Relaxed structures: Fm-3m Al(111) on Aem2 Ta3S2(010)

12 cells of Al(111) on 2 of Ta3S2(010), with [10-1] along [001]; the film is strained by +2.3% and −0.1% in the plane and −0.7% along its normal. The learned potential PET-MAD placed the film on the substrate, for up to three pairs of terminations. DFT then relaxed up to 6 Å on each side of the interface, with the rest of the substrate held and the rest of the film rigid, and the same atoms of each slab alone.

The interface (Al72S32Ta48), relaxed in r2SCAN+rVV10:
152
Lattice="5.6194 0 0 0 14.9526 0 0 0 43.2" pbc="T T F"
S 3.409 1.159 6.734
S 0.596 6.31 6.732
S 3.409 8.636 6.734
S 0.596 13.786 6.732
Ta 1.389 0.734 8.045
S 0.696 3.051 8.019
S 3.504 4.421 8.018
Ta 4.198 6.739 8.046
Ta 1.389 8.211 8.045
S 0.696 10.528 8.019
S 3.504 11.898 8.018
Ta 4.198 14.215 8.046
Ta 4.195 2.107 8.952
Ta 1.388 5.37 8.952
Ta 4.195 9.583 8.952
Ta 1.388 12.846 8.952
Ta 2.759 0.037 10.425
Ta 1.304 2.588 10.375
Ta 4.111 4.886 10.375
Ta 5.569 7.438 10.423
Ta 2.759 7.513 10.425
Ta 1.304 10.064 10.375
Ta 4.111 12.363 10.375
Ta 5.569 14.914 10.423
Ta 4.247 2.099 11.821
Ta 1.437 5.378 11.821
Ta 4.247 9.575 11.821
Ta 1.437 12.854 11.821
S 0.707 3.11 12.693
S 3.517 4.367 12.693
S 0.707 10.586 12.693
S 3.517 11.843 12.693
Ta 1.398 0.782 12.835
Ta 4.208 6.694 12.835
Ta 1.398 8.258 12.835
Ta 4.208 14.171 12.835
S 3.506 1.29 13.995
S 0.696 6.187 13.995
S 3.506 8.766 13.995
S 0.696 13.663 13.995
S 0.696 1.29 15.39
S 3.506 6.187 15.39
S 0.696 8.766 15.39
S 3.506 13.663 15.39
Ta 4.208 0.782 16.551
Ta 1.398 6.694 16.551
Ta 4.208 8.258 16.551
Ta 1.398 14.171 16.551
S 3.517 3.11 16.693
S 0.707 4.367 16.693
S 3.517 10.586 16.693
S 0.707 11.843 16.693
Ta 1.437 2.099 17.564
Ta 4.247 5.378 17.564
Ta 1.437 9.575 17.564
Ta 4.247 12.854 17.564
Ta 5.607 0.04 18.978
Ta 4.111 2.585 19.016
Ta 1.302 4.891 19.014
Ta 2.797 7.435 18.977
Ta 5.609 7.513 18.975
Ta 4.099 10.062 19.018
Ta 1.289 12.366 19.018
Ta 2.799 14.915 18.976
Ta 1.424 2.112 20.434
Ta 4.233 5.362 20.431
Ta 1.396 9.591 20.44
Ta 4.205 12.834 20.439
Ta 4.19 8.25 21.338
Ta 1.38 14.174 21.339
Ta 4.217 0.768 21.387
S 3.511 3.087 21.386
S 0.701 4.387 21.382
Ta 1.41 6.705 21.387
S 3.475 10.563 21.392
S 0.665 11.861 21.39
S 0.703 1.192 22.629
S 3.511 6.281 22.63
S 0.602 8.669 22.63
S 3.414 13.75 22.628
Al 1.452 1.249 24.965
Al 4.223 1.259 25.015
Al 1.401 6.196 25
Al 4.256 6.205 24.966
Al 0.091 8.729 25.004
Al 2.907 13.659 24.998
Al 0.017 3.733 25.083
Al 2.832 3.713 25.07
Al 2.931 8.734 25.118
Al 1.516 11.207 25.095
Al 4.316 11.19 25.085
Al 0.133 13.669 25.102
Al 0.074 0.403 27.338
Al 2.877 0.389 27.343
Al 2.859 5.382 27.329
Al 1.454 7.858 27.347
Al 1.458 2.87 27.364
Al 4.253 2.87 27.361
Al 0.056 5.371 27.356
Al 4.279 7.853 27.369
Al 0.074 10.345 27.371
Al 2.893 10.35 27.387
Al 1.485 12.848 27.378
Al 4.289 12.857 27.359
Al 0.063 2.03 29.669
Al 2.873 2.03 29.669
Al 1.468 4.522 29.669
Al 4.278 4.522 29.669
Al 0.063 7.014 29.669
Al 2.873 7.014 29.669
Al 1.468 9.506 29.669
Al 4.278 9.506 29.669
Al 0.063 11.998 29.669
Al 2.873 11.998 29.669
Al 1.468 14.49 29.669
Al 4.278 14.49 29.669
Al 1.468 1.199 31.95
Al 4.278 1.199 31.95
Al 0.063 3.691 31.95
Al 2.873 3.691 31.95
Al 1.468 6.183 31.95
Al 4.278 6.183 31.95
Al 0.063 8.675 31.95
Al 2.873 8.675 31.95
Al 1.468 11.167 31.95
Al 4.278 11.167 31.95
Al 0.063 13.659 31.95
Al 2.873 13.659 31.95
Al 0.065 0.35 34.226
Al 2.875 0.35 34.226
Al 1.47 2.842 34.226
Al 4.279 2.842 34.226
Al 0.065 5.334 34.226
Al 2.875 5.334 34.226
Al 1.47 7.826 34.226
Al 4.279 7.826 34.226
Al 0.065 10.318 34.226
Al 2.875 10.318 34.226
Al 1.47 12.81 34.226
Al 4.279 12.81 34.226
Al 0.062 1.999 36.53
Al 2.871 1.999 36.53
Al 1.466 4.491 36.53
Al 4.276 4.491 36.53
Al 0.062 6.983 36.53
Al 2.871 6.983 36.53
Al 1.466 9.475 36.53
Al 4.276 9.475 36.53
Al 0.062 11.967 36.53
Al 2.871 11.967 36.53
Al 1.466 14.459 36.53
Al 4.276 14.459 36.53

The strained slab of Fm-3m Al(111) alone (Al72), relaxed in r2SCAN+rVV10:
72
Lattice="5.6194 0 0 0 14.9526 0 0 0 25.6" pbc="T T F"
Al 1.454 1.234 7.079
Al 4.263 1.234 7.079
Al 0.049 3.726 7.079
Al 2.859 3.726 7.079
Al 1.454 6.218 7.079
Al 4.263 6.218 7.079
Al 0.049 8.71 7.079
Al 2.859 8.71 7.079
Al 1.454 11.203 7.079
Al 4.263 11.203 7.079
Al 0.049 13.695 7.079
Al 2.859 13.695 7.079
Al 0.049 0.393 9.383
Al 2.859 0.393 9.383
Al 1.454 2.885 9.383
Al 4.264 2.885 9.383
Al 0.049 5.378 9.383
Al 2.859 5.378 9.383
Al 1.454 7.87 9.383
Al 4.264 7.87 9.383
Al 0.049 10.362 9.383
Al 2.859 10.362 9.383
Al 1.454 12.854 9.383
Al 4.264 12.854 9.383
Al 0.046 2.039 11.66
Al 2.856 2.039 11.66
Al 1.451 4.531 11.66
Al 4.261 4.531 11.66
Al 0.046 7.023 11.66
Al 2.856 7.023 11.66
Al 1.451 9.515 11.66
Al 4.261 9.515 11.66
Al 0.046 12.008 11.66
Al 2.856 12.008 11.66
Al 1.451 14.5 11.66
Al 4.261 14.5 11.66
Al 1.451 1.208 13.941
Al 4.261 1.208 13.941
Al 0.046 3.7 13.941
Al 2.856 3.7 13.941
Al 1.451 6.193 13.941
Al 4.261 6.193 13.941
Al 0.046 8.685 13.941
Al 2.856 8.685 13.941
Al 1.451 11.177 13.941
Al 4.261 11.177 13.941
Al 0.046 13.669 13.941
Al 2.856 13.669 13.941
Al 0.048 0.359 16.218
Al 2.858 0.359 16.218
Al 1.453 2.851 16.218
Al 4.263 2.851 16.218
Al 0.048 5.343 16.218
Al 2.858 5.343 16.218
Al 1.453 7.835 16.218
Al 4.263 7.835 16.218
Al 0.048 10.328 16.218
Al 2.858 10.328 16.218
Al 1.453 12.82 16.218
Al 4.263 12.82 16.218
Al 0.045 2.008 18.521
Al 2.854 2.008 18.521
Al 1.45 4.5 18.521
Al 4.259 4.5 18.521
Al 0.045 6.992 18.521
Al 2.854 6.992 18.521
Al 1.45 9.485 18.521
Al 4.259 9.485 18.521
Al 0.045 11.977 18.521
Al 2.854 11.977 18.521
Al 1.45 14.469 18.521
Al 4.259 14.469 18.521
